Relaxed structures from a DFT study of Sn on Ge's site next to a vacancy of Ge in Ge (Fd-3m); at the measured lattice

They can include metastable forms, forms that only their symmetry keeps from distorting, and reference structures, such as a clean host or a free molecule. Many lattices were held, and may come from another functional. Learned potentials proposed many of the starting structures, and made any amorphous part.

A supercell with the defect (214 Ge and 1 Sn atoms, charge -2), relaxed in r2SCAN:
215
Lattice="-16.9712 0.0001 0 -0.0001 16.9732 0 0 0 -16.9735" pbc="T T T"
Ge -16.269 0.703 -16.266
Ge -10.6 0.715 -16.271
Ge -4.946 0.714 -16.267
Ge -13.424 3.524 -16.265
Ge -7.728 3.587 -16.267
Ge -2.115 3.565 -16.258
Ge -10.6 6.369 -16.266
Ge -4.777 6.538 -16.267
Ge -13.454 9.181 -16.277
Ge -7.75 9.2 -16.258
Ge -16.367 11.92 -16.322
Ge -10.611 12.018 -16.266
Ge -13.465 14.822 -16.281
Ge -2.135 14.833 -16.278
Ge -7.791 14.864 -16.265
Ge -16.258 6.332 -16.242
Ge -4.984 12.029 -16.243
Ge -0.883 7.748 -15.04
Ge -3.57 10.432 -15.04
Ge -12.017 2.111 -14.85
Ge -0.71 2.128 -14.857
Ge -14.829 4.937 -14.85
Ge -12.025 7.781 -14.858
Ge -14.902 10.581 -14.88
Ge -9.186 10.605 -14.857
Ge -12.041 13.424 -14.859
Ge -0.734 13.384 -14.88
Ge -6.379 13.458 -14.851
Ge -14.863 16.246 -14.859
Ge -9.203 16.271 -14.85
Ge -3.535 16.262 -14.859
Ge -6.362 2.126 -14.848
Ge -9.188 4.953 -14.848
Ge -3.559 4.957 -14.835
Ge -6.358 7.755 -14.835
Ge -16.377 9.133 -13.552
Ge -2.182 11.909 -13.553
Ge -13.471 11.998 -13.462
Ge -16.289 14.815 -13.462
Ge -13.444 0.692 -13.445
Ge -7.782 0.708 -13.437
Ge -2.123 0.704 -13.441
Ge -16.262 3.532 -13.434
Ge -10.606 3.533 -13.437
Ge -4.946 3.524 -13.429
Ge -2.101 6.339 -13.441
Ge -13.433 6.358 -13.436
Ge -7.79 6.368 -13.429
Ge -10.61 9.193 -13.441
Ge -4.977 9.214 -13.441
Ge -7.782 12.025 -13.434
Ge -10.623 14.843 -13.445
Ge -4.957 14.854 -13.436
Ge -14.904 7.774 -12.081
Ge -3.541 7.774 -12.056
Ge -0.739 10.576 -12.083
Ge -3.541 13.383 -12.081
Ge -14.852 2.111 -12.027
Ge -9.188 2.126 -12.017
Ge -3.535 2.115 -12.016
Ge -0.707 4.939 -12.01
Ge -12.014 4.951 -12.016
Ge -6.363 4.951 -12.025
Ge -9.199 7.78 -12.016
Ge -12.04 10.602 -12.038
Ge -6.376 10.608 -12.01
Ge -14.864 13.423 -12.038
Ge -9.204 13.435 -12.027
Ge -0.714 16.247 -12.038
Ge -12.027 16.26 -12.027
Ge -6.364 16.273 -12.016
Ge -16.271 0.691 -10.617
Ge -10.609 0.705 -10.61
Ge -4.95 0.711 -10.597
Ge -13.437 3.529 -10.61
Ge -7.772 3.542 -10.598
Ge -2.121 3.526 -10.599
Ge -16.266 6.359 -10.609
Ge -10.603 6.365 -10.597
Ge -4.945 6.37 -10.617
Ge -13.469 9.18 -10.64
Ge -7.788 9.194 -10.599
Ge -2.135 9.18 -10.626
Ge -16.293 11.994 -10.649
Ge -10.623 12.016 -10.617
Ge -4.956 12.021 -10.609
Ge -13.448 14.84 -10.619
Ge -2.135 14.818 -10.641
Ge -7.786 14.85 -10.61
Ge -12.017 2.123 -9.192
Ge -6.355 2.135 -9.178
Ge -0.706 2.112 -9.195
Ge -14.843 4.951 -9.193
Ge -9.179 4.96 -9.178
Ge -3.533 4.958 -9.194
Ge -12.027 7.78 -9.203
Ge -6.357 7.782 -9.194
Ge -0.712 7.78 -9.201
Ge -14.868 10.6 -9.217
Ge -9.202 10.61 -9.195
Ge -3.535 10.604 -9.201
Ge -12.029 13.434 -9.201
Ge -6.364 13.443 -9.193
Ge -0.715 13.419 -9.217
Ge -14.853 16.259 -9.201
Ge -9.192 16.27 -9.192
Ge -3.535 16.26 -9.203
Ge -13.437 0.703 -7.782
Ge -7.775 0.715 -7.773
Ge -2.122 0.713 -7.771
Ge -16.264 3.53 -7.781
Ge -10.599 3.539 -7.773
Ge -4.942 3.554 -7.757
Ge -13.426 6.364 -7.779
Ge -7.76 6.373 -7.757
Ge -2.122 6.37 -7.772
Ge -16.271 9.191 -7.78
Ge -10.601 9.193 -7.771
Ge -4.945 9.193 -7.773
Ge -13.449 12.014 -7.796
Ge -7.785 12.023 -7.781
Ge -2.124 12.016 -7.78
Ge -16.273 14.838 -7.796
Ge -10.611 14.85 -7.782
Ge -4.951 14.861 -7.779
Ge -14.843 2.123 -6.364
Ge -9.181 2.134 -6.355
Ge -12.005 4.957 -6.357
Ge -0.701 4.952 -6.365
Ge -14.84 7.779 -6.375
Ge -12.025 10.608 -6.377
Ge -6.362 10.615 -6.365
Ge -0.712 10.603 -6.357
Ge -14.856 13.431 -6.376
Ge -9.191 13.444 -6.364
Ge -3.535 13.447 -6.375
Ge -12.019 16.268 -6.364
Ge -6.357 16.283 -6.357
Ge -0.707 16.263 -6.377
Ge -3.522 2.155 -6.334
Ge -6.335 4.979 -6.325
Ge -9.159 7.793 -6.334
Ge -3.522 7.794 -6.348
Ge -16.264 0.701 -4.958
Ge -16.253 6.365 -4.964
Ge -13.429 9.193 -4.958
Ge -10.614 12.023 -4.958
Ge -4.95 12.034 -4.964
Ge -13.44 14.847 -4.957
Ge -2.122 14.858 -4.958
Ge -10.601 0.714 -4.947
Ge -4.943 0.727 -4.935
Ge -13.425 3.539 -4.947
Ge -7.764 3.551 -4.935
Ge -2.116 3.59 -4.893
Ge -10.587 6.371 -4.936
Ge -4.917 6.397 -4.891
Ge -7.724 9.199 -4.893
Ge -2.116 9.199 -4.918
Ge -16.265 12.022 -4.949
Ge -7.776 14.863 -4.947
Ge -12.006 2.13 -3.529
Ge -0.7 2.119 -3.538
Ge -6.339 2.158 -3.512
Ge -14.846 4.949 -3.54
Ge -9.156 4.975 -3.512
Ge -12.018 7.781 -3.533
Ge -0.679 7.761 -3.533
Ge -14.837 10.605 -3.545
Ge -9.196 10.615 -3.538
Ge -3.554 10.637 -3.534
Ge -12.022 13.441 -3.536
Ge -6.366 13.441 -3.54
Ge -0.71 13.449 -3.545
Ge -14.846 16.266 -3.536
Ge -9.184 16.282 -3.529
Ge -3.535 16.269 -3.533
Ge -3.475 5.064 -3.422
Ge -6.251 7.84 -3.422
Ge -13.425 0.703 -2.123
Ge -7.765 0.727 -2.115
Ge -2.122 0.711 -2.115
Ge -16.25 3.515 -2.123
Ge -10.587 3.549 -2.115
Ge -4.922 3.589 -2.093
Ge -13.442 6.368 -2.117
Ge -7.726 6.392 -2.093
Ge -16.269 9.219 -2.138
Ge -10.603 9.193 -2.115
Ge -13.44 12.021 -2.126
Ge -7.8 12.038 -2.123
Ge -2.096 12.016 -2.138
Ge -16.266 14.847 -2.126
Ge -4.947 14.845 -2.117
Ge -10.612 14.862 -2.123
Ge -2.085 6.539 -1.937
Ge -4.777 9.231 -1.938
Ge -14.837 2.11 -0.709
Ge -3.522 2.14 -0.696
Ge -9.163 2.151 -0.693
Ge -0.673 4.945 -0.729
Ge -12.017 4.955 -0.707
Ge -6.261 5.053 -0.651
Ge -14.878 7.773 -0.716
Ge -9.175 7.793 -0.696
Ge -0.88 10.435 -0.705
Ge -12.028 10.604 -0.707
Ge -6.371 10.643 -0.73
Ge -14.901 13.386 -0.707
Ge -9.205 13.45 -0.709
Ge -3.542 13.408 -0.716
Ge -12.029 16.259 -0.703
Ge -6.359 16.27 -0.708
Ge -0.712 16.259 -0.707
Sn -2.832 8.486 -0.006
